Relaxed point defects in CaSb3S3Br5 (Pm)

Each is one defect in a periodic cell, named by the atoms that it adds and removes. Nearby atoms may have rearranged, and its site needn't be the most stable one. Unless it was free, the lattice is the bulk crystal's, which may come from another functional.

S in place of one Ca atom (Br20Ca3S13Sb12, charge -4), loosely relaxed in r2SCAN+rVV10:
48
Lattice="8.2879 -8.0021 0.0791 -8.2879 -8.0021 -0.0791 -0.0104 -8.0021 -9.9393" pbc="T T T"
Br -1.464 -11.901 -9.631
Br -1.582 -19.989 -9.419
Br -1.496 -16.042 -9.438
Br 6.628 -15.906 -8.959
S -6.63 -15.027 -9.009
Ca 1.262 -11.719 -8.555
Ca 1.184 -20.375 -8.383
Ca 1.336 -16.035 -8.339
Br -4.499 -18.078 -8.185
Br 3.759 -13.947 -8.087
Br -3.94 -13.746 -8.056
Br 3.96 -18.08 -7.972
Br 0.103 -18.139 -6.79
Br 0.016 -13.93 -6.813
Br -0.14 -10.077 -6.649
Br -0.446 -5.802 -6.46
Sb -3.192 -16.047 -6.29
Sb 5.143 -12.09 -6.22
Sb -2.902 -12.012 -6.197
Sb -3.024 -8.016 -6.126
S 2.846 -16.016 -5.454
S -5.338 -12.038 -5.468
S 2.735 -7.945 -5.503
S 2.733 -12.023 -5.435
S -2.788 -14.143 -4.543
S 5.369 -10.031 -4.511
S 5.356 -13.952 -4.411
S -2.806 -9.888 -4.425
Br 0.206 -16.185 -3.958
Sb 2.936 -14.028 -3.68
Sb 2.978 -10.044 -3.688
Sb 3.079 -6.009 -3.722
Sb -5.21 -9.978 -3.596
Br 0.228 -4.281 -3.402
Br 0.138 -8.046 -3.268
Br 0.047 -12.012 -3.243
Br -4.026 -11.961 -1.997
Br 4.077 -11.995 -1.919
Br -4.117 -7.912 -1.938
Br 4.093 -8.161 -1.837
Sb 7.613 -9.539 -1.708
Sb -0.666 -5.913 -1.45
Sb -1.153 -14.766 -1.351
Sb -0.704 -10.188 -1.331
S -6.845 -9.925 -0.903
S 1.195 -14.116 -0.72
S 1.447 -10.147 -0.359
S 1.45 -5.993 -0.416

S in place of one Ca atom (Br20Ca3S13Sb12, charge +1, atomic moments summing to 0.7 μB), relaxed in r2SCAN+rVV10:
48
Lattice="8.2879 -8.0021 0.0791 -8.2879 -8.0021 -0.0791 -0.0104 -8.0021 -9.9393" pbc="T T T"
Br -1.432 -20.164 -9.498
S -7.034 -16.003 -9.462
Br -1.464 -16.001 -9.451
Br 6.524 -16.003 -9.495
Br -1.433 -11.847 -9.5
Ca 1.412 -16.003 -8.286
Br -4.37 -18.171 -8.247
Br -4.369 -13.839 -8.243
Ca 1.38 -20.095 -8.123
Br 3.915 -17.999 -8.059
Br 3.913 -14.018 -8.056
Ca 1.378 -11.912 -8.123
Br -0.004 -17.998 -6.688
Br -0.004 -14.011 -6.687
Br -0.158 -10.024 -6.631
Br -0.155 -5.981 -6.628
Sb -3.224 -16.005 -6.357
Sb -3.06 -11.956 -6.322
Sb 5.228 -12.051 -6.243
Sb -2.94 -8.007 -6.2
S -5.441 -11.959 -5.526
S 2.722 -8.005 -5.525
S 2.911 -16.008 -5.412
S 2.847 -12.05 -5.449
S -2.872 -14.038 -4.648
S 5.416 -9.973 -4.569
S 5.521 -13.996 -4.451
S -2.761 -10.015 -4.526
Sb 3.044 -9.992 -3.762
Sb 3.046 -6.018 -3.757
Sb 3.156 -14.026 -3.663
Sb -5.127 -9.986 -3.75
Br -0.121 -16.006 -3.381
Br 0.097 -12.179 -3.191
Br 0.116 -8.004 -3.209
Br 0.097 -3.823 -3.193
Br -4.063 -12.069 -2.001
Br -4.032 -8.002 -1.961
Br 4.142 -8.005 -1.954
Br 4.221 -11.949 -1.923
Sb -1.116 -14.041 -1.588
Sb 7.178 -9.957 -1.512
Sb -0.653 -10.006 -1.33
Sb -0.653 -5.99 -1.327
S 1.261 -14.317 -0.564
S 1.263 -1.686 -0.563
S 1.467 -10.108 -0.35
S 1.467 -5.893 -0.35

S in place of one Ca atom (Br20Ca3S13Sb12, charge +3, atomic moments summing to 0.6 μB), loosely relaxed in r2SCAN+rVV10:
48
Lattice="8.2879 -8.0021 0.0791 -8.2879 -8.0021 -0.0791 -0.0104 -8.0021 -9.9393" pbc="T T T"
Br -1.428 -20.112 -9.465
Br -1.475 -16.08 -9.476
Br 6.721 -15.933 -9.408
Br -1.419 -11.882 -9.418
Ca 1.573 -20.127 -8.646
Ca 1.562 -11.932 -8.581
Ca 1.455 -15.993 -8.52
Br -4.424 -13.886 -8.307
Br -4.396 -18.165 -8.233
Br 3.721 -18.036 -8.159
Br 3.77 -14.032 -8.189
S 1.643 -8.021 -6.981
Br 0.042 -18.106 -6.767
Br 0.007 -13.95 -6.815
Br 0.075 -9.817 -6.696
Br 0.1 -6.169 -6.721
Sb -3.284 -12.189 -6.366
Sb 4.989 -11.842 -6.253
Sb 5.149 -16.005 -6.148
Sb -1.857 -16.113 -5.754
S 2.749 -16.004 -5.497
S -5.571 -12.007 -5.459
S 2.779 -8.035 -5.481
S 2.702 -12.018 -5.371
S -2.974 -13.989 -4.55
S -2.869 -10.006 -4.619
S 5.422 -14.044 -4.508
S 5.323 -10.071 -4.421
Sb 3.042 -14.033 -3.827
Br -0.166 -15.976 -3.734
Sb -5.179 -9.84 -3.695
Sb 2.956 -5.732 -3.491
Br 0 -4.1 -3.356
Br -0.041 -12.043 -3.31
Br -0.094 -8.009 -3.343
Sb 2.96 -10.11 -3.111
Br -4.072 -8.061 -1.959
Br -4.171 -12.045 -1.899
Br 4.163 -8.079 -1.855
Br 4.133 -11.981 -1.731
Sb -0.886 -9.949 -1.532
Sb -0.806 -5.985 -1.496
Sb -1.055 -13.971 -1.436
Sb -0.797 -1.987 -1.322
S 1.264 -14.267 -0.834
S 1.362 -10.025 -0.684
S -6.88 -9.778 -0.708
S 1.382 -5.993 -0.628

S in place of one Ca atom (Br20Ca3S13Sb12, charge -1, atomic moments summing to 0.7 μB), loosely relaxed in r2SCAN+rVV10:
48
Lattice="8.2879 -8.0021 0.0791 -8.2879 -8.0021 -0.0791 -0.0104 -8.0021 -9.9393" pbc="T T T"
S -7.131 -16.681 -9.655
Br -1.553 -20.002 -9.478
Br -1.493 -15.984 -9.429
Br 6.323 -15.678 -9.448
Br -1.415 -11.842 -9.41
Ca 1.357 -16.013 -8.302
Ca 1.311 -20.143 -8.221
Br -4.358 -13.856 -8.221
Br -4.319 -18.141 -8.122
Br 3.905 -17.962 -8.099
Br 3.756 -13.929 -8.006
Ca 1.376 -11.981 -8.037
Br -0.001 -18.009 -6.679
Br -0.013 -14.065 -6.608
Br -0.192 -10.055 -6.581
Br -0.245 -5.921 -6.591
Sb -3.202 -16.067 -6.32
Sb -3.087 -12.03 -6.331
Sb -3.034 -8.021 -6.195
Sb 5.258 -12.063 -6.122
S -5.468 -11.973 -5.581
S 2.726 -8.027 -5.522
S 2.84 -16.009 -5.43
S 2.841 -12.025 -5.393
S -2.869 -14.054 -4.639
S -2.816 -10.003 -4.555
S 5.433 -9.966 -4.468
S 5.436 -14.033 -4.394
Sb -5.196 -10.006 -3.814
Sb 3.034 -6.037 -3.758
Sb 3.025 -9.989 -3.708
Sb 3.057 -14.009 -3.597
Br 0.113 -16.051 -3.265
Br 0.076 -11.915 -3.284
Br 0.01 -4.006 -3.284
Br 0.09 -7.939 -3.233
Br -4.009 -12.094 -2.103
Br 4.079 -7.974 -1.992
Br 4.179 -11.985 -1.891
Br -4.128 -8.007 -1.948
Sb -0.894 -13.953 -1.375
Sb -0.697 -9.962 -1.388
Sb -0.7 -5.882 -1.377
Sb -0.472 -1.788 -1.19
S 1.844 -2.404 -0.587
S 1.301 -14.035 -0.474
S 1.418 -10.051 -0.373
S 1.417 -5.909 -0.362

S in place of one Ca atom (Br20Ca3S13Sb12, charge -3, atomic moments summing to 0.6 μB), loosely relaxed in r2SCAN+rVV10:
48
Lattice="8.2879 -8.0021 0.0791 -8.2879 -8.0021 -0.0791 -0.0104 -8.0021 -9.9393" pbc="T T T"
Br -1.48 -11.96 -9.579
Br -1.501 -16.034 -9.45
Br -1.529 -19.977 -9.384
S -6.656 -15.491 -9.185
Br 6.571 -15.912 -9.003
Ca 1.322 -16.024 -8.365
Ca 1.252 -11.79 -8.448
Ca 1.266 -20.304 -8.306
Br -4.48 -18.117 -8.198
Br 3.783 -13.938 -8.061
Br -4.21 -13.723 -8.121
Br 3.961 -18.068 -8.01
Br 0.095 -18.114 -6.795
Br 0.03 -13.963 -6.769
Br -0.178 -10.078 -6.639
Br -0.258 -5.886 -6.502
Sb -3.209 -16.022 -6.274
Sb -2.988 -11.976 -6.29
Sb 5.141 -12.044 -6.25
Sb -2.974 -8.001 -6.139
S 2.889 -16.03 -5.469
S -5.388 -11.998 -5.483
S 2.722 -7.976 -5.485
S 2.763 -11.996 -5.448
S -2.824 -14.103 -4.567
S 5.381 -9.987 -4.516
S -2.798 -9.949 -4.474
S 5.406 -13.947 -4.444
Br 0.269 -16.22 -3.918
Sb 3.005 -14.016 -3.68
Sb -5.204 -9.972 -3.712
Sb 2.976 -10.011 -3.705
Sb 3.061 -5.987 -3.687
Br 0.193 -4.188 -3.354
Br 0.142 -8.069 -3.256
Br 0.09 -12.068 -3.196
Br -4.065 -12 -1.996
Br -4.079 -7.909 -1.989
Br 4.119 -12.015 -1.941
Br 4.073 -8.083 -1.85
Sb 7.572 -9.42 -1.647
Sb -0.679 -5.882 -1.428
Sb -1.182 -14.629 -1.32
Sb -0.684 -10.174 -1.331
S -6.914 -9.813 -0.746
S 1.219 -14.216 -0.629
S 1.471 -10.152 -0.36
S 1.454 -5.959 -0.416

S in place of one Sb atom (Br20Ca4S13Sb11, charge +1), loosely relaxed in r2SCAN+rVV10:
48
Lattice="8.2879 -8.0021 0.0791 -8.2879 -8.0021 -0.0791 -0.0104 -8.0021 -9.9393" pbc="T T T"
Br -1.485 -19.983 -9.516
Br -1.497 -16.004 -9.454
Br -1.483 -12.016 -9.513
Br 6.774 -16 -9.449
Ca -6.93 -16.005 -8.501
Ca 1.378 -20.035 -8.366
Ca 1.302 -16.006 -8.382
Ca 1.378 -11.967 -8.36
Br -4.478 -18.091 -8.208
Br -4.471 -13.911 -8.216
Br 3.944 -18.127 -8.121
Br 3.946 -13.866 -8.123
Br 0.085 -18.021 -6.752
Br 0.082 -13.987 -6.752
Br -0.013 -9.959 -6.753
Br -0.011 -6.038 -6.759
Sb -3.255 -12.081 -6.425
Sb 5.031 -11.96 -6.346
Sb -2.95 -8.022 -6.198
S -3.551 -16.011 -5.71
S 2.89 -16.006 -5.509
S -5.512 -12.027 -5.457
S 2.778 -11.982 -5.37
S 2.701 -7.999 -5.403
S -2.994 -14.289 -4.574
S 5.481 -13.986 -4.551
S -2.805 -10.032 -4.622
S 5.295 -9.706 -4.493
Sb -5.173 -9.94 -3.808
Sb 3.114 -14.079 -3.728
Br 0.097 -16.002 -3.393
Br -0.002 -11.998 -3.392
Sb 2.918 -10.056 -3.413
Br 0.069 -8 -3.394
Sb 2.913 -5.952 -3.425
Br -0.002 -4.001 -3.389
Br -3.962 -12.15 -2.1
Br 4.33 -11.848 -2.015
Br -4.012 -8.007 -2.016
Br 4.066 -7.996 -1.803
Sb -0.676 -14.023 -1.472
Sb -0.674 -1.976 -1.472
Sb -0.756 -10.004 -1.445
Sb -0.756 -5.998 -1.439
S 1.437 -10.026 -0.567
S 1.434 -5.975 -0.558
S 1.465 -13.988 -0.537
S 1.466 -2.013 -0.538

Ca in place of one Br atom (Br19Ca5S12Sb12, charge +1), loosely relaxed in r2SCAN+rVV10:
48
Lattice="8.2879 -8.0021 0.0791 -8.2879 -8.0021 -0.0791 -0.0104 -8.0021 -9.9393" pbc="T T T"
Br -1.528 -19.942 -9.634
Br -1.528 -12.067 -9.637
Br 6.745 -16.006 -9.387
Ca -2.358 -16.003 -8.953
Ca 1.238 -19.956 -8.565
Ca 1.237 -12.051 -8.567
Ca 1.721 -16.004 -8.467
Ca 1.217 -8.002 -8.379
Br -4.373 -17.957 -8.169
Br -4.373 -14.049 -8.168
Br 3.869 -18.097 -8.119
Br 3.867 -13.909 -8.119
Br -0.31 -17.749 -7.242
Br -0.308 -14.257 -7.242
Br 0.043 -10.122 -6.743
Br 0.043 -5.883 -6.743
Sb -3.15 -8.001 -6.189
Sb 5.187 -12.065 -6.071
Sb -3.102 -11.939 -6.15
Sb -3.154 -16.004 -5.842
S 2.773 -16.004 -5.422
S -5.481 -11.957 -5.445
S 2.808 -12.049 -5.364
S 2.762 -8.002 -5.312
S -2.829 -9.974 -4.501
S 5.458 -14.03 -4.422
S -2.871 -13.946 -4.388
S 5.418 -10.061 -4.308
Sb -5.261 -10.052 -3.669
Sb 3.027 -13.956 -3.586
Br 0.149 -12.241 -3.472
Sb 2.991 -10.035 -3.486
Br 0.046 -8.003 -3.531
Sb 2.991 -5.969 -3.485
Br 0.147 -3.76 -3.477
Br 0.044 -16.005 -3.418
Br -4.123 -11.984 -1.953
Br 4.163 -12.021 -1.872
Br 4.217 -8.002 -1.889
Br -3.93 -8.002 -1.751
Sb -0.711 -13.976 -1.509
Sb -0.674 -9.675 -1.478
Sb -0.674 -6.328 -1.479
Sb -0.708 -2.028 -1.511
S 1.516 -9.918 -0.624
S 1.516 -6.087 -0.624
S 1.433 -14.038 -0.513
S 1.435 -1.966 -0.514

Ca in place of one Br atom (Br19Ca5S12Sb12, charge +3), loosely relaxed in r2SCAN+rVV10:
48
Lattice="8.2879 -8.0021 0.0791 -8.2879 -8.0021 -0.0791 -0.0104 -8.0021 -9.9393" pbc="T T T"
Br -1.554 -19.988 -9.653
Br -1.561 -12.034 -9.66
Br 6.728 -16.002 -9.42
Ca 1.282 -19.965 -8.567
Ca -1.912 -15.969 -8.589
Ca 1.277 -12.048 -8.571
Ca 1.886 -16.008 -8.408
Br 3.857 -13.811 -8.256
Ca 1.301 -8 -8.299
Br 3.864 -18.192 -8.248
Br -4.265 -17.97 -8.118
Br -4.274 -14.022 -8.106
Br -0.168 -17.798 -7.096
Br -0.158 -14.195 -7.065
Br 0.009 -10.111 -6.786
Br 0.012 -5.891 -6.779
Sb -3.116 -12.027 -6.25
Sb 5.165 -11.976 -6.182
Sb -3.055 -8.003 -6.234
Sb -3.099 -16.005 -5.76
S 2.827 -16.005 -5.584
S -5.508 -11.977 -5.507
S 2.777 -12.026 -5.432
S 2.798 -8.001 -5.317
S -2.852 -9.96 -4.56
S 5.434 -14.043 -4.489
S -2.905 -13.92 -4.337
S 5.388 -10.086 -4.263
Sb 3.009 -13.923 -3.785
Sb -5.276 -10.089 -3.85
Br 0.015 -8.008 -3.567
Br 0 -16.004 -3.457
Br 0.133 -12.118 -3.499
Sb 2.965 -10.004 -3.481
Sb 2.957 -6.004 -3.495
Br 0.143 -3.86 -3.5
Br -4.235 -11.957 -1.969
Br 4.06 -12.048 -1.895
Sb -0.814 -10.123 -1.833
Br 4.07 -7.999 -1.814
Sb -0.832 -5.878 -1.84
Sb -0.679 -14.079 -1.419
Sb -0.676 -1.922 -1.435
Br -3.04 -7.975 -1.192
S 1.164 -9.836 -0.599
S 1.129 -6.197 -0.585
S 1.483 -14.081 -0.514
S 1.48 -1.92 -0.512

Ca in place of one Br atom (Br19Ca5S12Sb12, charge -1), loosely relaxed in r2SCAN+rVV10:
48
Lattice="8.2879 -8.0021 0.0791 -8.2879 -8.0021 -0.0791 -0.0104 -8.0021 -9.9393" pbc="T T T"
Br -1.368 -12.052 -9.622
Br 6.839 -15.863 -9.493
Br -1.482 -20.161 -9.276
Br -1.604 -16.015 -9.194
Ca -6.81 -15.958 -8.678
Ca 1.437 -12.014 -8.551
Ca 1.349 -19.929 -8.321
Ca 1.313 -16.019 -8.254
Br -4.551 -18.042 -8.175
Br 3.844 -17.871 -8.24
Br 3.768 -13.946 -8.24
Br -4.519 -13.941 -8.125
Br -0.039 -10.001 -7
Br 0.082 -13.866 -6.811
Br -0.017 -18.025 -6.647
Br 0.051 -6.188 -6.594
Sb 4.937 -16.038 -6.414
Sb 5.147 -11.904 -6.151
Sb -3.064 -12.169 -6.135
Sb -3.232 -15.892 -5.989
S 2.705 -15.986 -5.47
S -5.406 -11.934 -5.49
S 2.819 -12.012 -5.376
S 2.666 -8.091 -5.153
Ca -0.134 -8.423 -4.773
S -2.773 -9.898 -4.686
S 5.462 -14.049 -4.6
S -2.796 -14.021 -4.466
S 5.463 -10.002 -4.374
Sb 3.116 -14.169 -3.653
Sb -5.16 -10.219 -3.649
Br 0.255 -3.685 -3.455
Br 0.099 -11.674 -3.425
Sb 3.113 -10.26 -3.438
Br 0.11 -15.867 -3.272
Sb 2.373 -6.291 -3.002
Sb -0.446 -6.703 -2.071
Br -3.998 -7.897 -1.953
Br -3.908 -11.765 -1.915
Br 4.325 -12.062 -1.828
Br 4.107 -8.034 -1.83
Sb -0.721 -2.118 -1.461
Sb -0.683 -13.822 -1.419
Sb -0.838 -9.58 -1.268
S 1.432 -6.17 -0.602
S 1.47 -1.989 -0.565
S 1.495 -13.841 -0.51
S 1.357 -9.896 -0.399

Ca in place of one Br atom (Br19Ca5S12Sb12, charge +2, atomic moments summing to 0.5 μB), loosely relaxed in r2SCAN+rVV10:
48
Lattice="8.2879 -8.0021 0.0791 -8.2879 -8.0021 -0.0791 -0.0104 -8.0021 -9.9393" pbc="T T T"
Br -1.523 -19.99 -9.646
Br -1.523 -12.018 -9.647
Br 6.751 -16.003 -9.404
Ca -2.364 -16.004 -8.992
Ca 1.266 -19.972 -8.54
Ca 1.266 -12.034 -8.542
Ca 1.721 -16.003 -8.409
Ca 1.256 -8.003 -8.367
Br -4.367 -17.964 -8.172
Br -4.366 -14.044 -8.171
Br 3.859 -18.091 -8.125
Br 3.858 -13.915 -8.125
Br -0.34 -17.758 -7.275
Br -0.34 -14.249 -7.275
Br 0.031 -10.109 -6.76
Br 0.033 -5.896 -6.76
Sb -3.124 -11.948 -6.153
Sb -3.124 -8.001 -6.191
Sb 5.163 -12.057 -6.073
Sb -3.132 -16.006 -5.859
S 2.803 -16.004 -5.407
S 2.787 -12.06 -5.35
S -5.5 -11.946 -5.432
S 2.781 -8.002 -5.315
S -2.816 -9.969 -4.497
S 5.471 -14.036 -4.416
S -2.861 -13.945 -4.4
S 5.426 -10.063 -4.319
Sb -5.218 -10.041 -3.654
Sb 3.069 -13.967 -3.572
Br 0.061 -16.005 -3.457
Sb 3.006 -10.022 -3.499
Br 0.06 -8.003 -3.516
Sb 3.008 -5.982 -3.499
Br 0.043 -12.042 -3.404
Br 0.043 -3.957 -3.406
Br -4.115 -11.989 -1.945
Br 4.171 -12.016 -1.865
Br 4.204 -8.002 -1.878
Br -3.874 -8.001 -1.72
Sb -0.661 -9.876 -1.555
Sb -0.661 -6.124 -1.557
Sb -0.72 -14.029 -1.48
Sb -0.719 -1.973 -1.48
S 1.481 -9.921 -0.612
S 1.479 -6.082 -0.613
S 1.434 -14.04 -0.529
S 1.435 -1.963 -0.53

Ca in place of one S atom (Br20Ca5S11Sb12, charge +2), relaxed in r2SCAN+rVV10:
48
Lattice="8.2879 -8.0021 0.0791 -8.2879 -8.0021 -0.0791 -0.0104 -8.0021 -9.9393" pbc="T T T"
Br -1.562 -20.1 -9.498
Br -1.514 -16.098 -9.361
Br 6.757 -15.983 -9.436
Br -1.516 -11.95 -9.35
Br 3.153 -13.984 -8.633
Ca -6.924 -16.008 -8.499
Ca 1.327 -20.047 -8.412
Br -4.304 -14.018 -8.301
Br -4.415 -18.093 -8.177
Br 3.871 -17.91 -8.112
Ca 1.214 -16.168 -8.043
Ca 1.194 -11.86 -7.956
Br 0.063 -6.025 -6.681
Br -0.09 -18.188 -6.575
Br -0.122 -14.036 -6.58
Br -0.095 -9.809 -6.561
Sb -3.067 -16.021 -6.385
Sb -3.087 -11.967 -6.408
Sb -3.071 -7.994 -6.19
Sb 5.225 -11.958 -6.082
S -5.489 -11.933 -5.794
S 2.806 -8.076 -5.697
S 2.817 -15.903 -5.442
S 2.825 -12.059 -5.414
S -2.928 -13.998 -4.715
S -2.858 -9.951 -4.604
S 5.437 -10.01 -4.475
Sb -5.394 -14.007 -4.44
S 5.484 -13.994 -4.386
Sb -5.232 -9.905 -3.686
Sb 3.084 -13.989 -3.631
Sb 3.055 -10.053 -3.556
Br 0.093 -16.103 -3.295
Br 0.072 -11.947 -3.317
Br 0.097 -7.913 -3.159
Br 0.132 -4.13 -3.174
Br -4.037 -11.934 -2.125
Br -4.165 -8.134 -1.978
Br 4.125 -7.967 -1.98
Br 4.14 -11.861 -1.882
Sb -0.712 -14.025 -1.434
Sb -0.71 -10.012 -1.418
Sb -0.704 -2.053 -1.403
Ca 2.161 -5.806 -1.339
Sb -0.984 -6.041 -1.174
S 1.449 -14.019 -0.508
S 1.414 -9.922 -0.396
S 1.43 -2.2 -0.384

Ca in place of one S atom (Br20Ca5S11Sb12, charge +4), relaxed in r2SCAN+rVV10:
48
Lattice="8.2879 -8.0021 0.0791 -8.2879 -8.0021 -0.0791 -0.0104 -8.0021 -9.9393" pbc="T T T"
Br -1.532 -19.926 -9.594
Br -1.516 -15.958 -9.472
Br 6.859 -16.045 -9.503
Br -1.536 -12.019 -9.47
Ca -6.875 -15.912 -9.077
Ca 1.412 -19.96 -8.643
Ca 1.478 -16.058 -8.358
Br -4.633 -13.878 -8.377
Br 3.921 -17.893 -8.22
Ca 1.374 -11.878 -8.183
Br 3.808 -13.833 -8.126
Br -4.353 -17.178 -7.286
Br 0.003 -5.977 -7.046
Br 0.117 -18.118 -6.754
Br 0.073 -14.001 -6.745
Br 0.471 -9.543 -6.656
Sb -3.252 -12.434 -6.263
Sb -3.078 -8.308 -6.342
Sb 5.242 -12.221 -6.096
Sb -2.062 -16.258 -5.904
S -5.591 -12.067 -5.652
Ca 2.198 -7.04 -5.662
S 2.83 -16.101 -5.521
S 2.86 -12.061 -5.399
S -3.4 -14.451 -4.745
S -2.875 -10.184 -4.641
S 5.464 -14.121 -4.477
S 5.617 -10.199 -4.267
Sb -5.298 -10.177 -3.989
Sb 3.193 -10.287 -3.656
Br -0.059 -15.988 -3.569
Sb 3.076 -14.289 -3.634
Br -0.097 -11.955 -3.501
Br 0.081 -7.848 -3.439
Br 0.053 -4.16 -3.337
Sb 2.661 -6.03 -2.443
Br -4.099 -8.02 -1.99
Br -4.09 -12.085 -1.885
Br 4.071 -11.901 -1.85
Sb -0.844 -13.936 -1.72
Br 4.152 -7.868 -1.504
Sb -0.982 -6.028 -1.541
Sb -0.784 -10.002 -1.439
Sb -0.711 -2.086 -1.359
S 1.346 -13.876 -0.884
S 1.412 -9.909 -0.637
S 1.503 -2.174 -0.566
S 1.243 -5.952 -0.428

Ca in place of one S atom (Br20Ca5S11Sb12, charge -2), loosely relaxed in r2SCAN+rVV10:
48
Lattice="8.2879 -8.0021 0.0791 -8.2879 -8.0021 -0.0791 -0.0104 -8.0021 -9.9393" pbc="T T T"
Br -1.581 -20.115 -9.477
Br 6.711 -15.967 -9.415
Br -1.553 -16.084 -9.339
Br -1.552 -11.964 -9.337
Br 3.075 -13.986 -8.82
Ca -6.759 -16.015 -8.507
Br -4.477 -14.029 -8.484
Ca 1.509 -20.041 -8.427
Br -4.517 -18.142 -8.203
Br 3.746 -17.884 -8.142
Ca 1.311 -16.227 -8.107
Ca 1.314 -11.799 -8.002
Br -0.147 -6.025 -6.921
Br 0.046 -14.029 -6.748
Br 0.025 -18.192 -6.606
Br 0.02 -9.801 -6.589
Sb 5.268 -15.437 -6.263
Sb 5.27 -12.495 -6.229
Sb -2.911 -12.137 -6.082
Sb -2.875 -15.879 -6.047
S -5.447 -12.072 -5.824
S 2.864 -7.95 -5.716
S 2.92 -15.834 -5.448
S 2.924 -12.132 -5.428
S -2.763 -10.177 -4.553
S -2.781 -13.998 -4.452
S 5.513 -9.778 -4.366
Sb 2.193 -6.009 -4.429
S 5.575 -13.994 -4.179
Sb -5.062 -10.039 -3.78
Sb 3.055 -13.987 -3.643
Sb 3.195 -9.897 -3.634
Br 0.131 -16.093 -3.276
Br 0.104 -11.96 -3.302
Br 0.007 -8.006 -3.164
Br 0.05 -4.032 -3.172
Br -4.151 -8.185 -1.985
Br -4.107 -11.85 -1.888
Br 4.147 -11.807 -1.884
Br 3.98 -8.029 -1.76
Sb -0.809 -10.031 -1.465
Ca 2.184 -5.785 -1.481
Sb -0.818 -14.029 -1.429
Sb -0.793 -2.046 -1.437
Sb -0.997 -6.046 -1.095
S 1.347 -14.031 -0.532
S 1.302 -9.982 -0.423
S 1.333 -2.137 -0.399

Ca in place of one S atom (Br20Ca5S11Sb12, charge +3, atomic moments summing to 0.5 μB), loosely relaxed in r2SCAN+rVV10:
48
Lattice="8.2879 -8.0021 0.0791 -8.2879 -8.0021 -0.0791 -0.0104 -8.0021 -9.9393" pbc="T T T"
Br -1.568 -20.146 -9.484
Br -1.079 -15.735 -9.517
Br -1.056 -12.313 -9.528
Br 6.733 -15.867 -9.403
Br 2.932 -14.001 -8.93
Ca -7.032 -15.924 -8.456
Ca 1.233 -20.089 -8.374
Br -4.175 -14.037 -8.268
Br -4.085 -18.182 -8.152
Br 4.206 -17.821 -8.081
Ca 1.332 -16.184 -7.932
Ca 1.33 -11.828 -7.916
Br -0.122 -18.178 -6.548
Br -0.12 -9.826 -6.546
Br 0.175 -6.008 -6.453
Br -0.01 -14.012 -6.391
Sb -2.922 -15.916 -6.34
Sb -2.926 -12.078 -6.334
Sb -2.911 -8.26 -6.198
Sb 5.374 -11.742 -6.11
S -5.388 -11.87 -5.861
S 2.902 -8.145 -5.76
S 2.935 -15.975 -5.534
S 2.934 -12.029 -5.528
S -3.003 -13.999 -4.62
Sb -5.559 -13.997 -4.476
S -2.825 -10.117 -4.493
S 5.469 -9.893 -4.403
S 5.391 -14.002 -4.279
Sb 2.905 -14.004 -3.923
Sb -5.274 -10.099 -3.775
Sb 3.024 -9.885 -3.695
Br 0.153 -16.132 -3.226
Br 0.157 -11.888 -3.234
Br 0.105 -7.975 -3.162
Br 0.109 -4.001 -3.186
Br -4.475 -12.181 -2.155
Br 3.817 -7.816 -2.07
Br -4.111 -8.169 -1.858
Sb -2.429 -5.998 -1.825
Br 4.19 -11.855 -1.738
Sb -0.63 -14.001 -1.43
Ca 1.321 -5.965 -1.35
Sb -0.594 -9.939 -1.263
Sb -0.595 -2.062 -1.262
S 1.519 -14.002 -0.457
S 1.548 -9.971 -0.265
S 1.545 -2.047 -0.26

Ca in place of one Sb atom (Br20Ca5S12Sb11, charge -1), loosely relaxed in r2SCAN+rVV10:
48
Lattice="8.2879 -8.0021 0.0791 -8.2879 -8.0021 -0.0791 -0.0104 -8.0021 -9.9393" pbc="T T T"
Br -1.506 -19.996 -9.492
Br -1.51 -15.978 -9.483
Br -1.505 -12.031 -9.485
Br 6.777 -16.017 -9.409
Ca -6.893 -16.024 -8.389
Ca 1.437 -16.017 -8.396
Ca 1.439 -11.995 -8.394
Ca 1.397 -19.987 -8.306
Br -4.464 -18.058 -8.284
Br 3.826 -17.955 -8.207
Br -4.492 -14.007 -8.206
Br 3.864 -14.007 -8.234
Br -0.01 -17.974 -6.761
Br 0.075 -14.006 -6.835
Br -0.01 -10.036 -6.762
Br -0.015 -6.003 -6.759
Sb 5.137 -16.065 -6.232
Sb 5.14 -11.955 -6.233
Sb -3.155 -15.892 -6.147
Sb -3.154 -12.126 -6.146
S 2.803 -16.007 -5.491
S -5.517 -11.996 -5.484
S 2.806 -12.008 -5.49
S 2.771 -8.018 -5.406
S 5.456 -14.007 -4.58
S -2.841 -10.01 -4.579
S -2.815 -14.008 -4.52
S 5.448 -10.003 -4.5
Sb -5.23 -10.059 -3.779
Sb 3.115 -14.009 -3.675
Sb 3.06 -9.954 -3.698
Br 0.033 -7.967 -3.369
Br 0.033 -4.039 -3.365
Br 0.041 -16.013 -3.345
Br 0.043 -11.999 -3.339
Ca 2.776 -6.006 -3.272
Br 4.237 -12.068 -1.955
Br -4.1 -11.887 -1.973
Br -4.052 -7.946 -2.034
Br 4.187 -8.126 -1.893
Sb -0.712 -14.008 -1.453
Sb -0.751 -10.019 -1.424
Sb -0.829 -6.004 -1.449
Sb -0.749 -1.98 -1.423
S 1.395 -6.002 -0.615
S 1.416 -14.002 -0.48
S 1.4 -10.025 -0.511
S 1.402 -1.985 -0.51
